Relaxed structures: I4/mmm Ca4As2O(001) on P-421m BaSe3(001)

5 cells of Ca4As2O(001) on 2 of BaSe3(001), with [120] along [110]; the film is strained by +2.0% and +2.0% in the plane and −0.8% along its normal. The learned potential PET-MAD placed the film on the substrate, for up to three pairs of terminations. DFT then relaxed up to 6 Å on each side of the interface, with the rest of the substrate held and the rest of the film rigid, and the same atoms of each slab alone.

The interface (30 As, 24 Ba, 60 Ca, 15 O and 72 Se atoms), relaxed in r2SCAN+rVV10:
201
Lattice="7.3075 7.3075 0 -7.3075 7.3075 0 0 0 60.48" pbc="T T F"
Se -1.373 2.296 6.5
Se 1.35 5.029 6.51
Se -1.373 9.604 6.5
Se 1.35 12.337 6.51
Se -0.012 3.659 7.89
Se -0.012 10.967 7.89
Ba -0.002 0.019 8.425
Ba -3.657 3.667 8.421
Ba 3.65 3.667 8.421
Ba -0.002 7.326 8.425
Se -3.648 7.317 9.274
Se 3.659 7.317 9.274
Se -2.219 5.875 10.503
Se 5.088 5.875 10.503
Se -5.087 8.744 10.511
Se 2.22 8.744 10.511
Se -1.421 2.237 10.676
Se 1.414 5.074 10.674
Se -1.421 9.545 10.676
Se 1.414 12.381 10.674
Se 0 3.654 11.978
Se 0 10.961 11.978
Ba 0 0 12.703
Ba -3.654 3.654 12.703
Ba 3.654 3.654 12.703
Ba 0 7.308 12.703
Se -3.654 7.308 13.427
Se 3.654 7.308 13.427
Se -2.256 5.91 14.759
Se 5.051 5.91 14.759
Se -5.051 8.705 14.759
Se 2.256 8.705 14.759
Se -1.397 2.256 14.875
Se 1.397 5.051 14.875
Se -1.397 9.564 14.875
Se 1.397 12.359 14.875
Se 0 3.654 16.207
Se 0 10.961 16.207
Ba 0 0 16.931
Ba -3.654 3.654 16.931
Ba 3.654 3.654 16.931
Ba 0 7.308 16.931
Se -3.654 7.308 17.656
Se 3.654 7.308 17.656
Se -2.256 5.91 18.987
Se 5.051 5.91 18.987
Se -5.051 8.705 18.987
Se 2.256 8.705 18.987
Se -1.397 2.256 19.104
Se 1.397 5.051 19.104
Se -1.397 9.564 19.104
Se 1.397 12.359 19.104
Se 0 3.654 20.435
Se 0 10.961 20.435
Ba 0 0 21.16
Ba -3.654 3.654 21.16
Ba 3.654 3.654 21.16
Ba 0 7.308 21.16
Se -3.654 7.308 21.884
Se 3.654 7.308 21.884
Se -2.256 5.91 23.216
Se 5.051 5.91 23.216
Se -5.051 8.705 23.216
Se 2.256 8.705 23.216
Se -1.397 2.256 23.332
Se 1.397 5.051 23.332
Se -1.397 9.564 23.332
Se 1.397 12.359 23.332
Se 0 3.654 24.664
Se 0 10.961 24.664
Ba 0 0 25.388
Ba -3.654 3.654 25.388
Ba 3.654 3.654 25.388
Ba 0 7.308 25.388
Se 3.595 7.307 26.013
Se -3.606 7.256 26.083
Se 5.089 5.955 27.254
Se -5.003 8.741 27.302
Se 2.188 8.68 27.411
Se -2.277 5.827 27.464
Se -1.363 9.56 27.525
Se 1.379 5.083 27.654
Se 1.415 12.431 27.848
Se -1.255 2.042 27.916
Se 0.064 3.677 29.03
Se 0.003 10.854 28.961
Ba 3.849 3.994 29.617
Ba 3.636 10.698 29.619
Ba -0.49 7.24 29.868
Se 3.472 7.451 29.954
Ba -6.305 7.654 30.064
Se -3.28 8.361 30.831
Se 5.337 6.488 31.156
Se -2.024 4.817 32.055
Se 0.971 9.684 32.138
Se 1.705 4.403 32.201
Ca 2.642 7.22 32.687
Ca -0.361 2.849 33.642
Ca -3.212 8.597 33.562
Ca 2.876 11.47 33.729
Ca -1.379 13.143 33.835
As -5.972 7.231 34.149
As 2.959 4.319 34.296
As -1.708 5.663 34.328
As -0.063 10.212 34.312
As 4.389 8.739 34.369
Ca 0.693 5.044 36.244
Ca -0.777 7.929 36.214
O -0.073 2.854 36.348
Ca -3.8 6.49 36.307
Ca 3.56 6.561 36.316
Ca 6.505 7.966 36.327
O -3.005 8.662 36.33
Ca -5.229 9.378 36.273
Ca 2.111 9.361 36.297
Ca -2.284 10.845 36.31
Ca 0.677 12.361 36.337
O -1.545 13.046 36.303
Ca -2.298 3.526 36.403
O 2.818 11.586 36.389
O 1.363 7.207 36.573
As 2.836 4.29 38.338
As -1.548 5.752 38.338
As -5.933 7.213 38.338
As 4.298 8.675 38.338
As -0.087 10.136 38.338
Ca -0.088 2.828 38.867
Ca 1.373 7.213 38.867
Ca -3.011 8.674 38.867
Ca 2.835 11.597 38.867
Ca -1.55 13.059 38.867
Ca 2.834 4.291 41.277
Ca -1.55 5.752 41.277
Ca -5.935 7.214 41.277
Ca 4.296 8.675 41.277
Ca -0.089 10.137 41.277
As -0.088 2.828 41.807
As 1.373 7.212 41.807
As -3.011 8.674 41.807
As 2.835 11.597 41.807
As -1.55 13.058 41.807
Ca -2.281 3.559 43.882
O 2.834 4.29 43.881
Ca 0.642 5.021 43.884
O -1.55 5.752 43.881
Ca -3.742 6.482 43.884
Ca 3.565 6.482 43.882
O -5.935 7.213 43.881
Ca -0.819 7.944 43.882
Ca 6.488 7.944 43.884
O 4.296 8.675 43.881
Ca -5.204 9.405 43.882
Ca 2.104 9.405 43.884
O -0.089 10.136 43.881
Ca -2.281 10.867 43.884
Ca 0.642 12.328 43.882
As -0.087 2.829 45.959
As 1.375 7.213 45.959
As -3.01 8.675 45.959
As 2.836 11.598 45.959
As -1.548 13.059 45.959
Ca 2.835 4.29 46.488
Ca -1.55 5.751 46.488
Ca -5.934 7.213 46.488
Ca 4.296 8.674 46.488
Ca -0.088 10.136 46.488
Ca -0.089 2.829 48.898
Ca 1.373 7.214 48.898
Ca -3.012 8.675 48.898
Ca 2.834 11.598 48.898
Ca -1.55 13.06 48.898
As 2.835 4.289 49.427
As -1.55 5.751 49.427
As -5.934 7.212 49.427
As 4.296 8.674 49.427
As -0.088 10.135 49.427
O -0.09 2.828 51.544
Ca -2.283 3.557 51.498
Ca 0.642 5.019 51.498
Ca -3.742 6.481 51.498
Ca 3.563 6.48 51.498
O 1.371 7.213 51.544
Ca -0.821 7.941 51.498
Ca 6.488 7.942 51.498
O -3.013 8.674 51.544
Ca -5.206 9.403 51.498
Ca 2.104 9.404 51.498
Ca -2.281 10.865 51.498
O 2.833 11.597 51.544
Ca 0.64 12.326 51.498
O -1.552 13.059 51.544
As 2.835 4.286 53.582
As -1.55 5.747 53.582
As -5.934 7.209 53.582
As 4.296 8.671 53.582
As -0.088 10.132 53.582
Ca -0.09 2.835 53.977
Ca 5.756 5.758 53.977
Ca 1.372 7.22 53.977
Ca -3.013 8.681 53.977
Ca 2.833 11.604 53.977

The strained slab of I4/mmm Ca4As2O(001) alone (30 As, 60 Ca and 15 O atoms), relaxed in r2SCAN+rVV10:
105
Lattice="7.3075 7.3075 0 -7.3075 7.3075 0 0 0 33.6" pbc="T T F"
Ca -0.085 2.84 6.698
Ca 1.368 7.217 6.699
Ca -3.001 8.676 6.701
Ca 2.84 11.61 6.699
Ca -1.543 13.064 6.699
As 2.841 4.287 7.097
As -1.543 5.751 7.097
As -5.926 7.207 7.097
As 4.306 8.672 7.096
As -0.082 10.132 7.098
O -0.082 2.828 9.126
O 1.38 7.213 9.128
O -3.005 8.674 9.128
O 2.842 11.597 9.128
O -1.543 13.059 9.126
Ca -2.274 3.557 9.181
Ca 0.652 5.019 9.184
Ca -3.736 6.481 9.185
Ca 3.572 6.483 9.178
Ca -0.812 7.944 9.185
Ca 6.496 7.942 9.18
Ca -5.197 9.404 9.179
Ca 2.113 9.404 9.178
Ca -2.277 10.867 9.182
Ca 0.647 12.325 9.182
As 2.843 4.29 11.263
As -1.541 5.752 11.263
As -5.926 7.213 11.263
As 4.305 8.675 11.263
As -0.08 10.136 11.263
Ca -0.081 2.828 11.793
Ca 1.38 7.213 11.793
Ca -3.005 8.674 11.793
Ca 2.842 11.597 11.793
Ca -1.543 13.059 11.793
Ca 2.841 4.291 14.202
Ca -1.543 5.752 14.202
Ca -5.928 7.214 14.202
Ca 4.303 8.675 14.202
Ca -0.082 10.137 14.202
As -0.081 2.827 14.732
As 1.38 7.212 14.732
As -3.004 8.674 14.732
As 2.842 11.597 14.732
As -1.543 13.058 14.732
Ca -2.274 3.559 16.807
O 2.841 4.29 16.806
Ca 0.649 5.02 16.808
O -1.543 5.752 16.806
Ca -3.735 6.482 16.808
Ca 3.572 6.482 16.807
O -5.928 7.213 16.806
Ca -0.812 7.944 16.807
Ca 6.495 7.943 16.808
O 4.303 8.675 16.806
Ca -5.197 9.405 16.807
Ca 2.111 9.405 16.808
O -0.082 10.136 16.806
Ca -2.274 10.866 16.808
Ca 0.649 12.328 16.807
As -0.08 2.829 18.884
As 1.382 7.213 18.884
As -3.003 8.675 18.884
As 2.843 11.598 18.884
As -1.541 13.059 18.884
Ca 2.842 4.29 19.413
Ca -1.543 5.751 19.413
Ca -5.928 7.213 19.413
Ca 4.303 8.674 19.413
Ca -0.081 10.136 19.413
Ca -0.082 2.829 21.823
Ca 1.38 7.214 21.823
Ca -3.005 8.675 21.823
Ca 2.841 11.598 21.823
Ca -1.543 13.06 21.823
As 2.842 4.289 22.352
As -1.543 5.75 22.352
As -5.927 7.212 22.352
As 4.303 8.674 22.352
As -0.081 10.135 22.352
Ca -2.276 3.557 24.423
Ca 0.649 5.019 24.422
Ca -3.735 6.481 24.422
Ca 3.57 6.48 24.423
Ca -0.814 7.941 24.423
Ca 6.495 7.942 24.422
Ca -5.199 9.403 24.423
Ca 2.111 9.403 24.422
Ca -2.274 10.865 24.422
Ca 0.647 12.326 24.423
O -0.083 2.828 24.469
O 1.378 7.213 24.469
O -3.006 8.674 24.469
O 2.84 11.597 24.469
O -1.545 13.059 24.469
As 2.842 4.286 26.506
As -1.543 5.747 26.506
As -5.927 7.209 26.506
As 4.303 8.671 26.506
As -0.081 10.132 26.506
Ca -0.083 2.835 26.902
Ca 1.378 7.219 26.902
Ca -3.006 8.681 26.902
Ca 2.84 11.604 26.902
Ca -1.545 13.066 26.902
